Relaxed structures from a DFT study of Zn on Si's site next to a vacancy of Si in Si (Fd-3m)

They can include metastable forms and reference structures, such as a clean host or a free molecule. Learned potentials proposed many of the starting structures, and made any amorphous part.

A periodic cell (Si254Zn, charge -2), relaxed in HSE06:
255
Lattice="-10.8781 10.8781 10.8781 10.8781 -10.8781 10.8781 10.8781 10.8781 -10.8781" pbc="T T T"
Si 9.533 9.531 -9.524
Si 10.889 8.169 -8.158
Si 8.165 10.881 -8.159
Si 9.532 6.809 -6.798
Si 6.803 9.519 -6.798
Si 8.164 8.16 -5.434
Si 5.439 10.878 -5.44
Si 5.444 16.307 -5.433
Si 6.795 6.796 -4.081
Si 12.238 6.79 -4.079
Si 9.522 9.515 -4.065
Si 6.799 12.234 -4.077
Si 4.082 14.952 -4.074
Si 14.953 4.111 -4.044
Si 16.312 2.73 -2.702
Si 8.157 5.434 -2.722
Si 13.6 5.489 -2.664
Si 10.889 8.142 -2.718
Si 5.435 8.155 -2.721
Si 2.719 10.876 -2.717
Si 8.16 10.882 -2.711
Si 5.444 13.595 -2.713
Si 14.956 1.361 -1.353
Si 6.789 4.07 -1.371
Si 12.238 4.077 -1.359
Si 4.072 6.771 -1.386
Si 9.513 6.791 -1.361
Si 1.357 9.519 -1.352
Si 6.796 9.51 -1.36
Si 4.082 12.234 -1.356
Si 12.22 9.493 -1.337
Si 9.535 12.198 -1.325
Si 2.711 2.712 -0.016
Si 8.151 2.713 -0.006
Si 13.598 2.721 0.007
Si 5.422 5.42 -0.007
Si 10.874 5.428 -0.005
Si 2.72 8.143 -0.012
Si 8.131 8.129 0.004
Si 10.872 10.805 0.026
Si -0.002 10.877 0.007
Si 5.442 10.875 0.005
Si 2.722 13.601 -0.001
Si 0.005 16.324 -0.006
Si 9.494 9.469 1.347
Si 4.072 -1.353 1.356
Si 1.348 1.371 1.356
Si 6.792 1.353 1.356
Si 12.236 1.357 1.359
Si 17.686 1.362 1.352
Si 4.066 4.064 1.354
Si 9.511 4.072 1.356
Si 14.954 4.086 1.369
Si 1.357 6.789 1.352
Si 6.775 6.774 1.355
Si 12.215 6.794 1.357
Si -1.368 9.522 1.369
Si 4.079 9.51 1.356
Si 1.362 12.24 1.359
Si 6.806 12.234 1.367
Si -1.354 14.963 1.356
Si 4.084 14.962 1.359
Si 1.366 17.683 1.356
Si 5.433 -2.714 2.72
Si 16.321 -2.719 2.721
Si 2.711 0.008 2.72
Si 8.153 -0.005 2.721
Si 13.595 -0.004 2.72
Si -0.017 2.736 2.719
Si 5.428 2.708 2.72
Si 10.877 2.716 2.719
Si 16.323 2.72 2.716
Si 2.716 5.432 2.719
Si 8.142 5.421 2.718
Si 13.591 5.448 2.722
Si 10.852 8.123 2.726
Si -0.002 8.153 2.716
Si 5.438 8.154 2.722
Si 2.722 10.88 2.72
Si 8.175 10.871 2.713
Si 0.002 13.598 2.719
Si 5.445 13.602 2.723
Si -2.702 16.334 2.718
Si 2.724 16.322 2.721
Si 4.082 -4.076 4.088
Si 9.519 -4.088 4.091
Si 1.365 -1.355 4.088
Si 6.794 -1.362 4.089
Si 12.227 -1.362 4.087
Si -1.355 1.359 4.087
Si 4.074 1.354 4.089
Si 9.519 1.355 4.077
Si 14.959 1.358 4.075
Si -4.074 4.077 4.084
Si 1.36 4.074 4.087
Si 6.788 4.065 4.081
Si 12.238 4.079 4.078
Si -1.359 6.793 4.084
Si 4.078 6.794 4.08
Si 9.498 6.778 4.079
Si 14.956 6.79 4.104
Si -4.074 9.521 4.104
Si 1.36 9.516 4.075
Si 6.804 9.523 4.073
Si -1.361 12.237 4.078
Si 4.081 12.249 4.087
Si -4.059 14.978 4.079
Si 1.364 14.956 4.077
Si 10.898 -5.44 5.449
Si 13.593 -2.724 5.44
Si -2.712 2.719 5.448
Si 8.163 2.712 5.437
Si 13.599 2.717 5.438
Si -0.001 5.431 5.448
Si 5.437 5.433 5.444
Si 10.874 5.436 5.438
Si -2.711 8.154 5.444
Si 2.719 8.158 5.438
Si 8.162 8.158 5.433
Si 13.564 8.18 5.377
Si 0.001 10.876 5.437
Si 5.443 10.882 5.44
Si -2.717 13.602 5.438
Si 8.16 13.577 5.449
Si 0.007 16.312 5.436
Si 5.443 -5.433 5.455
Si 2.724 -2.715 5.454
Si 8.152 -2.724 5.455
Si 0.005 0.002 5.454
Si 5.434 -0.005 5.454
Si 10.86 -0.006 5.458
Si 2.717 2.714 5.454
Si 2.724 13.615 5.457
Si 9.589 9.531 6.713
Si 6.783 -4.064 6.832
Si 12.229 -4.072 6.812
Si 9.485 -1.356 6.836
Si 14.954 -1.363 6.796
Si 4.068 -1.349 6.83
Si 1.364 1.355 6.826
Si 6.807 1.359 6.8
Si 12.238 1.357 6.798
Si -1.345 4.064 6.824
Si 4.082 4.075 6.813
Si 9.521 4.076 6.798
Si -4.073 6.792 6.802
Si 1.363 6.798 6.8
Si 6.802 6.802 6.797
Si 12.241 6.813 6.775
Si -1.355 9.515 6.804
Si 4.082 9.521 6.796
Si -4.094 12.234 6.776
Si 1.362 12.237 6.798
Si 6.792 12.246 6.812
Si -1.357 14.954 6.798
Si 13.601 -5.479 8.111
Si 13.595 5.447 8.144
Si -5.45 8.169 8.127
Si 10.881 8.165 8.135
Si -2.728 10.881 8.145
Si 8.2 10.874 8.109
Si -5.446 13.595 8.136
Si 8.158 -5.439 8.162
Si 5.419 -2.7 8.211
Si 10.867 -2.715 8.176
Si 2.715 0.004 8.207
Si 8.107 -0.003 8.215
Si 0.012 2.707 8.202
Si 5.455 2.707 8.16
Si 10.879 2.716 8.158
Si -2.714 5.433 8.166
Si 2.715 5.438 8.167
Si 8.163 5.44 8.157
Si 0.001 8.153 8.165
Si 5.443 8.162 8.156
Si 2.722 10.878 8.16
Si 0.003 13.595 8.157
Si 6.787 -6.775 9.534
Si 12.232 -6.813 9.489
Si 9.494 -4.068 9.534
Si 4.103 1.376 9.542
Si 9.519 1.359 9.52
Si -4.066 4.069 9.531
Si 6.805 4.085 9.517
Si 12.242 4.084 9.512
Si -6.795 6.804 9.504
Si -1.35 6.785 9.531
Si 4.087 6.802 9.518
Si 9.527 6.809 9.506
Si -4.085 9.514 9.504
Si 1.363 9.515 9.522
Si 6.828 9.525 9.491
Si -6.806 12.231 9.496
Si -1.365 12.233 9.512
Si 4.039 -3.987 9.624
Si 6.703 -1.32 9.626
Si 1.399 4.063 9.553
Si 8.163 -8.152 10.863
Si 5.42 -5.406 10.897
Si 10.871 -5.444 10.863
Si 8.124 -2.701 10.898
Si -2.699 2.711 10.891
Si 2.792 2.727 10.904
Si 8.167 2.722 10.874
Si -5.436 5.443 10.871
Si 0.008 5.419 10.891
Si 5.468 5.467 10.882
Si -8.158 8.164 10.866
Si -2.724 8.155 10.871
Si 2.722 8.155 10.882
Si 8.177 8.175 10.871
Si -5.445 10.876 10.866
Si -0.004 10.875 10.877
Si 5.455 10.877 10.866
Si 2.705 -2.575 11.052
Si 5.289 0.012 11.055
Si 9.491 -6.772 12.238
Zn 1.307 1.413 12.169
Si 6.8 1.382 12.237
Si 4.128 4.103 12.226
Si -4.083 6.802 12.241
Si 1.363 6.792 12.245
Si 6.824 6.823 12.233
Si -1.365 9.513 12.237
Si 4.088 9.518 12.234
Si 6.717 -3.998 12.27
Si -1.342 4.061 12.272
Si 3.754 -1.044 12.711
Si 8.114 -5.395 13.598
Si 5.328 -2.61 13.65
Si 8.148 0.006 13.601
Si 0.007 2.713 13.65
Si 5.472 2.746 13.607
Si -2.72 5.439 13.596
Si 2.726 5.423 13.591
Si -0.005 8.153 13.601
Si 1.546 -1.369 14.653
Si 4.083 1.178 14.657
Si -1.349 1.355 14.965
Si -4.071 4.078 14.969
Si 1.364 4.069 14.966
Si 4.074 6.793 14.952
Si 0.125 -0.056 16.15
Si 2.776 2.599 16.154
Si 5.416 0.037 16.255
Si 5.44 5.436 16.312
Si 4.075 -1.355 17.617
Si 1.39 1.33 17.584
Si 4.066 4.012 17.594
Si -1.358 4.078 17.671
Si 2.724 -0.005 18.996
Si 0.026 2.693 18.979
Si 1.366 -1.353 20.374
Si -1.346 1.365 20.367
Si 0.007 0.008 21.74

A periodic cell (Si254Zn, charge -2, net moment 2 μB), relaxed in HSE06:
255
Lattice="-10.8781 10.8781 10.8781 10.8781 -10.8781 10.8781 10.8781 10.8781 -10.8781" pbc="T T T"
Si 9.519 9.52 -9.521
Si 10.885 8.166 -8.158
Si 9.53 6.809 -6.797
Si 6.799 9.517 -6.799
Si 10.885 5.445 -5.432
Si 8.164 8.161 -5.435
Si 9.521 4.081 -4.078
Si 14.955 4.097 -4.062
Si 6.8 6.798 -4.079
Si 12.241 6.804 -4.068
Si 9.525 9.517 -4.071
Si 6.789 12.239 -4.092
Si 10.885 2.726 -2.714
Si 16.323 2.727 -2.719
Si 8.165 5.444 -2.715
Si 13.608 5.472 -2.687
Si 5.44 8.159 -2.718
Si 10.898 8.17 -2.699
Si 8.145 10.881 -2.736
Si 5.436 13.602 -2.725
Si 2.716 16.301 -2.706
Si 9.53 1.361 -1.35
Si 14.959 1.365 -1.36
Si 6.8 4.08 -1.361
Si 12.241 4.091 -1.355
Si 4.076 6.795 -1.364
Si 9.528 6.803 -1.355
Si 6.802 9.517 -1.359
Si 4.08 12.238 -1.361
Si 9.502 12.231 -1.379
Si 1.358 14.945 -1.35
Si 10.885 0 0.007
Si 16.318 0.001 -0.001
Si 2.717 2.72 -0.006
Si 8.164 2.723 0.002
Si 13.602 2.728 0.003
Si 5.44 5.44 0
Si 10.898 5.459 0.012
Si 2.718 8.157 -0.001
Si 8.169 8.165 0.006
Si 5.442 10.879 0
Si 2.719 13.59 0.008
Si -0.004 16.311 0.002
Si 4.078 -1.359 1.359
Si 9.519 -1.362 1.362
Si 14.956 -1.361 1.36
Si 1.354 1.365 1.358
Si 6.799 1.359 1.359
Si 12.242 1.364 1.363
Si 17.677 1.365 1.357
Si 4.077 4.078 1.358
Si 9.525 4.088 1.359
Si 14.955 4.097 1.362
Si 1.354 6.799 1.357
Si 6.802 6.799 1.359
Si 12.267 6.843 1.351
Si 4.08 9.519 1.36
Si 9.542 9.519 1.36
Si 1.355 12.233 1.363
Si 6.806 12.237 1.361
Si 4.081 14.956 1.362
Si 1.36 17.676 1.359
Si 5.44 -2.721 2.72
Si 2.716 0.003 2.719
Si 8.158 -0.002 2.722
Si 13.594 -0.001 2.722
Si 19.036 0.002 2.718
Si -0.01 2.729 2.716
Si 5.431 2.712 2.72
Si 10.879 2.724 2.723
Si 16.314 2.728 2.715
Si 2.717 5.439 2.718
Si 8.145 5.423 2.723
Si 13.596 5.462 2.721
Si 10.871 8.132 2.737
Si -0.009 8.162 2.715
Si 5.442 8.159 2.721
Si 2.72 10.881 2.722
Si 8.173 10.874 2.715
Si -0.005 13.596 2.723
Si 5.444 13.598 2.721
Si -2.704 16.33 2.723
Si 2.721 16.318 2.722
Si 12.285 9.457 4.032
Si 4.081 -4.08 4.085
Si 1.364 -1.357 4.084
Si 6.799 -1.362 4.085
Si 12.232 -1.362 4.085
Si -1.361 1.362 4.08
Si 4.076 1.355 4.084
Si 9.517 1.36 4.082
Si 14.954 1.364 4.075
Si 1.357 4.08 4.08
Si 6.789 4.067 4.081
Si 12.241 4.089 4.076
Si -1.372 6.804 4.075
Si 4.08 6.798 4.079
Si 9.502 6.78 4.073
Si 1.355 9.521 4.075
Si 6.806 9.52 4.078
Si -1.37 12.235 4.076
Si 4.08 12.243 4.085
Si -4.061 14.973 4.073
Si 1.358 14.958 4.081
Si 5.445 -5.439 5.446
Si 2.724 -2.716 5.447
Si 8.157 -2.726 5.446
Si 13.595 -2.725 5.439
Si 0.001 0.003 5.443
Si 5.435 -0.005 5.447
Si 10.868 -0.003 5.449
Si 16.309 0 5.431
Si -2.726 2.726 5.432
Si 2.716 2.718 5.443
Si 8.152 2.712 5.446
Si 13.594 2.724 5.438
Si -0.007 5.445 5.432
Si 5.436 5.433 5.443
Si 10.874 5.437 5.442
Si 13.58 8.132 5.446
Si -2.74 8.17 5.418
Si 2.719 8.166 5.431
Si 8.162 8.154 5.439
Si -5.413 10.895 5.446
Si -0.005 10.881 5.438
Si 5.444 10.88 5.439
Si -2.719 13.601 5.442
Si 2.722 13.607 5.449
Si -5.435 16.313 5.439
Si 6.79 -4.071 6.816
Si 12.233 -4.089 6.796
Si 4.077 -1.358 6.817
Si 9.5 -1.358 6.816
Si 14.955 -1.362 6.798
Si 1.362 1.356 6.809
Si 6.793 1.356 6.811
Si 12.235 1.36 6.799
Si -1.362 4.081 6.795
Si 4.08 4.072 6.807
Si 9.516 4.076 6.8
Si 14.958 4.088 6.792
Si -4.084 6.803 6.788
Si 1.358 6.809 6.787
Si 6.799 6.797 6.799
Si 12.244 6.78 6.815
Si -1.369 9.517 6.792
Si 4.081 9.52 6.798
Si 9.536 9.524 6.781
Si -4.061 12.231 6.815
Si 1.358 12.24 6.799
Si 6.808 12.243 6.796
Si 13.601 -5.448 8.149
Si 2.716 5.452 8.142
Si -5.446 8.165 8.147
Si 8.167 10.874 8.149
Si 8.159 -5.44 8.157
Si 5.432 -2.713 8.189
Si 10.871 -2.726 8.159
Si 2.718 0.001 8.181
Si 8.125 -0.011 8.191
Si 13.595 -0.002 8.159
Si -0.004 2.723 8.157
Si 5.427 2.699 8.179
Si 10.871 2.712 8.164
Si -2.725 5.444 8.152
Si 8.153 5.432 8.163
Si -0.004 8.161 8.153
Si 5.438 8.157 8.16
Si 10.878 8.154 8.154
Si -2.704 10.881 8.172
Si 2.721 10.88 8.159
Si -5.435 13.597 8.154
Si 6.79 -6.782 9.527
Si 12.233 -6.802 9.509
Si 9.501 -4.071 9.527
Si 12.232 -1.362 9.518
Si 9.506 1.356 9.524
Si -4.079 4.08 9.517
Si 1.366 4.095 9.499
Si 6.794 4.069 9.523
Si -6.798 6.799 9.515
Si -1.361 6.798 9.517
Si 4.08 6.795 9.519
Si 9.517 6.797 9.518
Si -4.08 9.517 9.515
Si 1.36 9.517 9.517
Si 6.802 9.521 9.514
Si -6.801 12.237 9.511
Si 4.048 -4.014 9.583
Si 1.388 -1.369 9.562
Si 6.733 -1.329 9.583
Si 4.088 1.33 9.563
Si 8.157 -8.152 10.872
Si 5.432 -5.409 10.885
Si 10.871 -5.439 10.872
Si 8.128 -2.713 10.885
Si -0.008 0.017 10.851
Si 10.869 -0.005 10.881
Si -2.716 2.719 10.874
Si 2.702 2.727 10.851
Si 8.138 2.699 10.89
Si -5.44 5.44 10.877
Si 0 5.435 10.873
Si 5.432 5.428 10.884
Si -8.16 8.159 10.874
Si -2.721 8.159 10.877
Si 2.718 8.155 10.878
Si 8.157 8.157 10.878
Si -5.44 10.879 10.874
Si 2.814 -2.582 11.015
Si 5.301 -0.095 11.015
Si 9.5 -6.781 12.24
Si 9.5 -1.358 12.24
Si 1.407 1.312 12.177
Si 6.754 1.33 12.229
Si -1.343 4.061 12.243
Si 4.078 4.055 12.238
Si 9.509 4.072 12.237
Si -4.076 6.795 12.24
Si 1.36 6.791 12.24
Si 6.798 6.795 12.237
Si 6.733 -4.014 12.269
Si 5.301 -2.582 13.503
Zn 2.805 -0.086 13.512
Si 8.125 -5.407 13.586
Si 8.135 0.001 13.599
Si 0.047 2.672 13.551
Si 5.465 2.727 13.615
Si -2.711 5.43 13.593
Si 2.723 5.424 13.594
Si -0.001 8.153 13.6
Si 5.438 8.155 13.599
Si 4.088 -4.035 14.928
Si 6.754 -1.369 14.928
Si -1.323 1.345 14.943
Si 4.14 1.312 14.91
Si 1.374 4.042 14.943
Si 6.793 -6.787 14.953
Si -4.07 4.076 14.962
Si -1.357 6.789 14.962
Si 4.077 6.791 14.956
Si 5.427 -5.419 16.297
Si 0.047 -0.046 16.27
Si -2.697 2.705 16.303
Si 2.765 2.672 16.27
Si 0.014 5.416 16.303
Si 1.374 1.345 17.64
Si 4.078 -1.36 17.653
Si -1.356 4.075 17.673
Si 4.073 4.061 17.659
Si 2.723 -0.004 19.022
Si 0.014 2.705 19.013
Si 1.36 -1.358 20.389
Si -1.357 1.364 20.387
Si -0.001 0.002 21.75

A periodic cell (Si254Zn, charge -2, net moment 2 μB), relaxed in HSE06:
255
Lattice="-10.8781 10.8781 10.8781 10.8781 -10.8781 10.8781 10.8781 10.8781 -10.8781" pbc="T T T"
Si 10.88 8.163 -8.158
Si 9.52 6.801 -6.798
Si 10.881 5.442 -5.434
Si 8.154 8.159 -5.441
Si 9.516 4.078 -4.08
Si 6.793 6.794 -4.081
Si 12.238 6.802 -4.069
Si 9.514 9.517 -4.08
Si 6.795 12.238 -4.082
Si 4.08 14.956 -4.075
Si 14.953 4.111 -4.047
Si 10.881 2.724 -2.716
Si 16.325 2.734 -2.715
Si 8.158 5.44 -2.718
Si 13.605 5.494 -2.664
Si 5.438 8.156 -2.719
Si 10.879 8.165 -2.717
Si 8.156 10.88 -2.722
Si 5.438 13.596 -2.715
Si 2.717 16.314 -2.718
Si 9.52 1.36 -1.357
Si 14.961 1.368 -1.36
Si 6.793 4.077 -1.364
Si 12.238 4.089 -1.356
Si 4.073 6.781 -1.377
Si 9.521 6.799 -1.359
Si 6.801 9.516 -1.358
Si 4.078 12.234 -1.356
Si 9.519 12.231 -1.357
Si 1.359 14.954 -1.357
Si 12.234 9.505 -1.338
Si 10.88 0.001 0.005
Si 2.713 2.721 -0.007
Si 8.154 2.717 0.001
Si 13.601 2.729 0.004
Si 5.438 5.439 -0.002
Si 10.879 5.441 0.007
Si 2.717 8.15 -0.008
Si 8.168 8.163 0.005
Si 5.442 10.877 0.004
Si 2.718 13.595 0.005
Si 0.001 16.321 0.001
Si 12.234 6.82 1.347
Si 4.081 -1.363 1.361
Si 9.518 -1.363 1.363
Si 14.959 -1.359 1.358
Si 20.396 -1.357 1.357
Si 1.349 1.369 1.359
Si 6.794 1.356 1.36
Si 12.24 1.364 1.361
Si 17.677 1.368 1.356
Si 4.075 4.078 1.357
Si 9.514 4.078 1.359
Si 14.95 4.1 1.366
Si 1.351 6.798 1.356
Si 6.801 6.8 1.358
Si 4.077 9.516 1.357
Si 9.544 9.515 1.357
Si 1.354 12.235 1.361
Si 6.807 12.235 1.366
Si -1.36 14.961 1.359
Si 4.082 14.956 1.364
Si 1.363 17.68 1.36
Si 10.876 -2.727 2.725
Si 2.715 0.003 2.719
Si 8.156 -0.003 2.724
Si 13.593 -0.001 2.723
Si 19.034 0.004 2.717
Si -0.019 2.738 2.715
Si 5.434 2.717 2.721
Si 10.878 2.723 2.723
Si 16.313 2.729 2.715
Si 2.715 5.44 2.717
Si 8.156 5.436 2.722
Si 13.593 5.466 2.724
Si -0.011 8.162 2.715
Si 5.442 8.162 2.719
Si 10.898 8.157 2.734
Si 2.719 10.881 2.723
Si 8.178 10.873 2.715
Si -0.004 13.597 2.723
Si 5.445 13.599 2.725
Si -2.718 16.319 2.722
Si 2.721 16.319 2.724
Si 4.083 -4.08 4.088
Si 1.362 -1.359 4.084
Si 6.799 -1.364 4.088
Si 12.227 -1.361 4.089
Si 17.673 -1.36 4.076
Si -1.361 1.362 4.08
Si 4.077 1.357 4.084
Si 9.517 1.36 4.082
Si 14.955 1.364 4.077
Si 1.356 4.08 4.08
Si 6.795 4.076 4.08
Si 12.241 4.09 4.076
Si -1.371 6.802 4.079
Si 4.078 6.802 4.076
Si 9.519 6.801 4.073
Si 1.354 9.519 4.077
Si 6.807 9.524 4.077
Si -1.372 12.234 4.076
Si 4.079 12.247 4.089
Si 1.358 14.958 4.082
Si 2.723 -2.716 5.449
Si 13.591 -2.727 5.441
Si 0 0.003 5.443
Si 5.435 -0.005 5.449
Si 16.312 0 5.437
Si -2.723 2.724 5.436
Si 2.715 2.719 5.443
Si 8.155 2.715 5.445
Si 13.593 2.723 5.439
Si -0.006 5.442 5.436
Si 5.438 5.443 5.437
Si 10.876 5.443 5.44
Si 16.309 5.441 5.438
Si -2.723 8.165 5.438
Si 2.718 8.163 5.437
Si 8.167 8.16 5.437
Si 13.583 8.156 5.419
Si -0.004 10.881 5.439
Si 5.445 10.883 5.441
Si -2.724 13.598 5.44
Si 5.447 -5.435 5.454
Si 8.153 -2.728 5.454
Si 10.859 -0.005 5.458
Si 2.723 13.616 5.458
Si 9.571 9.528 6.745
Si 6.78 -4.062 6.832
Si 12.228 -4.093 6.795
Si 4.072 -1.354 6.821
Si 9.485 -1.356 6.831
Si 14.953 -1.363 6.798
Si 1.362 1.356 6.81
Si 6.794 1.359 6.809
Si 12.234 1.36 6.8
Si -1.36 4.078 6.8
Si 4.08 4.083 6.798
Si 9.518 4.08 6.799
Si -4.08 6.799 6.796
Si 1.358 6.801 6.796
Si 6.802 6.803 6.797
Si 12.243 6.801 6.797
Si -1.36 9.517 6.803
Si 4.082 9.522 6.798
Si -4.083 12.231 6.797
Si 1.358 12.24 6.8
Si 6.812 12.247 6.795
Si 13.6 -5.471 8.127
Si -5.444 8.163 8.149
Si 10.88 8.16 8.15
Si 8.189 10.875 8.128
Si -5.441 13.595 8.15
Si 8.155 -5.436 8.162
Si 5.418 -2.699 8.212
Si 10.863 -2.728 8.163
Si 2.715 0.004 8.187
Si 8.103 -0.009 8.214
Si 13.593 -0.003 8.161
Si -0.002 2.72 8.163
Si 5.431 2.718 8.161
Si 10.872 2.715 8.162
Si -2.722 5.44 8.158
Si 2.717 5.44 8.156
Si 8.156 5.438 8.16
Si 0.001 8.159 8.163
Si 5.44 8.159 8.159
Si -2.718 10.88 8.16
Si 2.721 10.882 8.161
Si 6.78 -6.766 9.537
Si 12.228 -6.803 9.505
Si 9.484 -4.062 9.537
Si 12.229 -1.364 9.518
Si 4.092 1.362 9.54
Si 9.508 1.359 9.522
Si -4.076 4.077 9.523
Si 1.365 4.077 9.521
Si 6.798 4.076 9.519
Si -6.797 6.8 9.516
Si -1.358 6.794 9.523
Si 4.081 6.796 9.52
Si 9.52 6.803 9.514
Si -4.081 9.516 9.516
Si 1.363 9.518 9.522
Si 6.815 9.523 9.501
Si -6.805 12.235 9.51
Si 4.024 -3.972 9.626
Si 6.69 -1.305 9.626
Si 10.876 -10.873 10.871
Si 8.153 -8.144 10.87
Si 5.418 -5.386 10.899
Si 10.863 -5.435 10.87
Si 8.105 -2.699 10.899
Si 0.02 0.014 10.876
Si 10.867 -0.005 10.882
Si -2.711 2.716 10.88
Si 2.704 2.698 10.877
Si 8.155 2.718 10.886
Si -5.438 5.439 10.879
Si 0.002 5.43 10.88
Si 5.434 5.429 10.883
Si -8.159 8.162 10.875
Si -2.721 8.156 10.879
Si 2.719 8.155 10.882
Si 8.157 8.159 10.877
Si -5.443 10.877 10.875
Si 5.447 10.88 10.87
Si 2.729 -2.545 11.054
Si 5.263 -0.01 11.054
Si 9.485 -6.767 12.242
Si 9.496 -1.354 12.244
Si 1.534 1.185 12.25
Si 6.777 1.363 12.225
Si -1.307 4.025 12.248
Si 4.081 4.052 12.235
Si -4.063 6.781 12.244
Si 1.361 6.79 12.244
Si 6.797 6.796 12.236
Si 6.69 -3.972 12.293
Zn 3.398 -0.68 12.918
Si 0.106 2.612 13.544
Si 8.103 -5.385 13.589
Si 5.263 -2.545 13.588
Si 8.13 0.004 13.602
Si 5.44 2.698 13.612
Si -2.689 5.407 13.595
Si 2.724 5.418 13.593
Si -5.431 8.15 13.6
Si 5.435 8.155 13.598
Si 1.534 -1.348 14.783
Si 4.067 1.185 14.783
Si -1.309 1.34 14.938
Si 1.379 4.027 14.938
Si 6.794 -6.789 14.957
Si 4.092 -4.058 14.961
Si 6.777 -1.373 14.961
Si -4.066 4.075 14.967
Si 6.795 4.077 14.952
Si -1.357 6.785 14.967
Si 4.073 6.79 14.955
Si 0.106 -0.054 16.211
Si 2.772 2.613 16.211
Si 5.44 0.014 16.297
Si -2.688 2.702 16.3
Si 0.016 5.406 16.3
Si 5.437 5.43 16.315
Si 1.379 1.34 17.625
Si 4.069 4.025 17.623
Si 4.082 -1.363 17.65
Si -1.359 4.077 17.675
Si 2.724 -0.005 19.016
Si 0.016 2.702 19.005
Si 1.362 -1.354 20.388
Si -1.357 1.369 20.383
